Triclinic Nb2AgO6 from first principles

Nb2AgO6 was modelled from V2AgO6 (P-1; itself a constructed crystal) by replacing V by Nb.

Method
The geometry is from PBEsol (VASP, 520 eV cutoff) under symmetry constraints. Values from the machine-learned potential PET-OMat-S follow a separate relaxation.

Computing times, on virtual CPUs of a shared Intel Xeon server
Method | k-points | One run
PBEsol (VASP) | 9×7×5 | 2.8 min on 4 CPUs
TM (VASP) | 9×7×5 | 4.3 min on 4 CPUs
PET-OMat-S | n/a | under 1 s on 1 CPU
One run is the wall time to compute the 9-atom cell from scratch, at fixed geometry with those k-points, plus any analysis of its bands, orbitals and charges, which differs between methods.

The cell's proportions changed by 29% as it relaxed. Optical values are for the mean permittivity over polarisations, from direct transitions, broadened by 0.1 eV or more, and lack excitons, local fields and phonons. They have a k-mesh of their own (12×10×8), which can leave them a few per cent off. Free electrons have Gaussian fillings of 0.2 eV here, and an assumed damping of 0.1 eV. In tests on transparent crystals, the index at 589 nm was typically 11% too high in PBEsol and 6% too high in r2SCAN. In tests on known metals, the reflectance of orange or red light was typically 5 points off, but up to 30 in coloured ones such as copper and gold. In tests on known crystals, the index and extinction at 193 nm were typically 0.1 off, and at times 0.6. The density of states is a broadened average over interpolated bands, and can be 20% or more from the value at the Fermi level itself. A review of the runs doubts the band gap, density of states, refractive index at 589 nm and reflectance at 589 nm, as a missing or small moment may come from starting with too little spin, or none.

Structure
data_Nb2AgO6
_symmetry_space_group_name_H-M 'P-1'
_symmetry_Int_Tables_number 2
_cell_length_a 3.845
_cell_length_b 5.276
_cell_length_c 6.671
_cell_angle_alpha 68.13
_cell_angle_beta 78.58
_cell_angle_gamma 70.29
loop_
_atom_site_label
_atom_site_fract_x
_atom_site_fract_y
_atom_site_fract_z
O1 0.0159 0.6684 0.3061
O2 0.6892 0.1719 0.431
O3 0.252 0.219 0.1095
Nb1 0.1697 0.2714 0.3684
Ag1 0 0 0

Properties
Property | Method and value
Formation energy (eV/atom) | PBEsol gives −2.151
Volume per atom (Å³) | PBEsol gives 13.09, PET-OMat-S gives 13.96
Reflectance at 589 nm (%) | PBEsol gives 20.7
Refractive index at 589 nm | PBEsol gives 2.57
Extinction coefficient at 193 nm | PBEsol gives 1.22
Bulk modulus (GPa) | PET-OMat-S gives 97
Density of states at E_F (states/eV per atom) | PBEsol gives 0.29

It has no band gap in PBEsol, and the states at the Fermi level are mainly Ag d and O p.

Stability
At 0 K, PET-OMat-S finds no imaginary vibration in a supercell of 72 atoms.